Relaxed structures: Fm-3m AcH2(111) on P63mc BeO(11-20)

4 cells of AcH2(111) on 3 of BeO(11-20), with [10-1] along [0001]; the film is strained by +4.6% and −3.4% in the plane and −0.1% along its normal. The learned potential PET-MAD placed the film on the substrate, for up to three pairs of terminations. DFT then relaxed up to 6 Å on each side of the interface, with the rest of the substrate held and the rest of the film rigid, and the same atoms of each slab alone.

The interface (16 Ac, 72 Be, 32 H and 72 O atoms), relaxed in r2SCAN+rVV10:
192
Lattice="4.3662 0 0 0 13.9708 0 0 0 43.2" pbc="T T F"
O 2.756 0.756 7.562
O 0.573 3.904 7.563
O 2.756 5.413 7.562
O 0.573 8.561 7.563
O 2.756 10.07 7.562
O 0.573 13.218 7.563
Be 4.259 0.61 7.743
Be 2.075 4.052 7.743
Be 4.259 5.266 7.743
Be 2.075 8.709 7.743
Be 4.259 9.923 7.743
Be 2.075 13.366 7.743
Be 2.186 1.57 8.826
Be 0.002 3.09 8.826
Be 2.186 6.227 8.826
Be 0.002 7.746 8.826
Be 2.186 10.884 8.826
Be 0.002 12.403 8.826
O 0.538 1.551 8.858
O 2.72 3.108 8.857
O 0.538 6.208 8.858
O 2.72 7.766 8.857
O 0.538 10.865 8.858
O 2.72 12.422 8.857
O 2.716 0.781 10.215
Be 4.362 0.772 10.231
O 0.533 3.877 10.216
Be 2.179 3.886 10.232
O 2.716 5.438 10.215
Be 4.362 5.429 10.231
O 0.533 8.534 10.216
Be 2.179 8.543 10.232
O 2.716 10.095 10.215
Be 4.362 10.086 10.231
O 0.533 13.191 10.216
Be 2.179 13.2 10.232
O 0.533 1.552 11.553
Be 2.183 1.552 11.553
Be 0 3.105 11.553
O 2.716 3.105 11.553
O 0.533 6.209 11.553
Be 2.183 6.209 11.553
Be 0 7.762 11.553
O 2.716 7.762 11.553
O 0.533 10.866 11.553
Be 2.183 10.866 11.553
Be 0 12.418 11.553
O 2.716 12.418 11.553
Be 0 0.776 12.897
O 2.716 0.776 12.897
O 0.533 3.881 12.897
Be 2.183 3.881 12.897
Be 0 5.433 12.897
O 2.716 5.433 12.897
O 0.533 8.538 12.897
Be 2.183 8.538 12.897
Be 0 10.09 12.897
O 2.716 10.09 12.897
O 0.533 13.195 12.897
Be 2.183 13.195 12.897
O 0.533 1.552 14.242
Be 2.183 1.552 14.242
Be 0 3.105 14.242
O 2.716 3.105 14.242
O 0.533 6.209 14.242
Be 2.183 6.209 14.242
Be 0 7.762 14.242
O 2.716 7.762 14.242
O 0.533 10.866 14.242
Be 2.183 10.866 14.242
Be 0 12.418 14.242
O 2.716 12.418 14.242
Be 0 0.776 15.586
O 2.716 0.776 15.586
O 0.533 3.881 15.586
Be 2.183 3.881 15.586
Be 0 5.433 15.586
O 2.716 5.433 15.586
O 0.533 8.538 15.586
Be 2.183 8.538 15.586
Be 0 10.09 15.586
O 2.716 10.09 15.586
O 0.533 13.195 15.586
Be 2.183 13.195 15.586
O 0.533 1.552 16.93
Be 2.183 1.552 16.93
Be 0 3.105 16.93
O 2.716 3.105 16.93
O 0.533 6.209 16.93
Be 2.183 6.209 16.93
Be 0 7.762 16.93
O 2.716 7.762 16.93
O 0.533 10.866 16.93
Be 2.183 10.866 16.93
Be 0 12.418 16.93
O 2.716 12.418 16.93
O 2.711 0.784 18.28
Be 4.362 0.782 18.282
O 0.518 3.873 18.298
Be 2.17 3.88 18.289
O 2.709 5.43 18.284
Be 4.359 5.425 18.288
O 0.547 8.538 18.253
Be 2.195 8.532 18.267
Be 0.015 10.091 18.264
O 2.735 10.084 18.251
O 0.538 13.203 18.271
Be 2.185 13.2 18.276
O 0.509 1.551 19.641
Be 2.157 1.561 19.604
O 2.679 3.113 19.646
O 0.521 6.196 19.634
Be 2.174 6.199 19.639
Be 0.013 7.749 19.554
O 2.734 7.755 19.604
O 0.57 10.873 19.588
Be 2.213 10.876 19.556
Be 0.02 12.423 19.616
O 2.734 12.425 19.61
Be 4.331 3.11 19.664
O 0.581 8.56 20.895
O 2.797 10.085 20.898
Be 4.332 0.737 21.001
O 2.68 0.772 20.988
Be 2.12 3.905 21.032
O 2.685 5.439 21.013
Be 2.219 8.556 20.968
Be 0.07 10.099 20.964
O 0.558 13.185 20.965
Be 2.201 13.193 21.01
O 0.467 3.87 21.061
Be 4.334 5.417 21.059
Be 4.268 7.639 21.93
Be 2.198 11.021 21.973
Be 1.959 1.684 22.069
O 0.702 10.856 22.237
O 0.455 1.497 22.327
O 2.605 3.05 22.312
O 0.542 6.318 22.298
Be 2.125 6.324 22.31
O 2.786 7.801 22.262
Be 0.048 12.331 22.285
O 2.831 12.372 22.28
Be 4.194 3.001 22.377
H 0.631 12.894 23.538
H 2.561 5.817 23.611
H 4.338 3.364 23.833
H 3.516 9.866 24.263
Ac 3.914 0.525 24.827
Ac 2.009 3.954 24.911
Ac 3.76 7.466 24.9
Ac 1.361 10.962 24.918
H 1.69 1.585 25.61
H 1.587 8.556 25.643
H 3.587 12.167 25.629
H 4.151 5.07 25.653
H 3.834 0.454 27.336
H 1.745 3.938 27.402
H 3.864 7.445 27.392
H 1.617 10.924 27.404
Ac 1.653 1.548 28.188
Ac 3.92 5.03 28.201
Ac 1.677 8.528 28.21
Ac 3.806 12.036 28.202
H 3.859 2.626 29.071
H 1.676 6.119 29.071
H 3.859 9.612 29.071
H 1.676 13.105 29.071
H 1.681 1.531 30.772
H 3.865 5.024 30.772
H 1.681 8.517 30.772
H 3.865 12.009 30.772
Ac 3.862 2.634 31.577
Ac 1.679 6.127 31.577
Ac 3.862 9.62 31.577
Ac 1.679 13.112 31.577
H 3.866 0.258 32.458
H 1.683 3.751 32.458
H 3.866 7.244 32.458
H 1.683 10.736 32.458
H 3.854 2.62 34.13
H 1.671 6.113 34.13
H 3.854 9.606 34.13
H 1.671 13.098 34.13
Ac 3.857 0.241 34.946
Ac 1.674 3.734 34.946
Ac 3.857 7.226 34.946
Ac 1.674 10.719 34.946
H 1.673 1.378 35.704
H 3.856 4.871 35.704
H 1.673 8.364 35.704
H 3.856 11.856 35.704

The strained slab of Fm-3m AcH2(111) alone (16 Ac and 32 H atoms), relaxed in r2SCAN+rVV10:
48
Lattice="4.3662 0 0 0 13.9708 0 0 0 25.6" pbc="T T F"
H 3.917 9.925 6.85
H 3.917 2.94 6.85
H 1.733 6.432 6.85
H 1.734 13.418 6.85
Ac 3.917 0.556 7.796
Ac 1.734 4.049 7.796
Ac 3.917 7.541 7.796
Ac 1.734 11.034 7.796
H 1.734 1.653 8.525
H 3.917 5.146 8.525
H 1.734 8.638 8.525
H 3.917 12.131 8.525
H 3.918 0.503 10.231
H 1.735 3.996 10.232
H 3.918 7.489 10.231
H 1.735 10.982 10.231
Ac 1.736 1.603 11.09
Ac 3.919 5.095 11.09
Ac 1.735 8.588 11.09
Ac 3.919 12.081 11.09
H 3.918 2.69 11.954
H 1.735 6.182 11.954
H 3.918 9.675 11.954
H 1.735 13.168 11.954
H 1.74 1.594 13.655
H 3.923 5.087 13.655
H 1.74 8.58 13.655
H 3.923 12.073 13.655
Ac 3.921 2.698 14.46
Ac 1.738 6.19 14.46
Ac 3.921 9.683 14.46
Ac 1.738 13.176 14.46
H 3.925 0.322 15.342
H 1.742 3.814 15.342
H 3.925 7.307 15.342
H 1.742 10.8 15.342
H 3.913 2.684 17.013
H 1.73 6.176 17.013
H 3.913 9.669 17.013
H 1.73 13.162 17.013
Ac 3.916 0.304 17.829
Ac 1.733 3.797 17.829
Ac 3.916 7.29 17.829
Ac 1.733 10.782 17.829
H 1.732 1.442 18.588
H 3.915 4.934 18.588
H 1.732 8.427 18.588
H 3.915 11.92 18.588
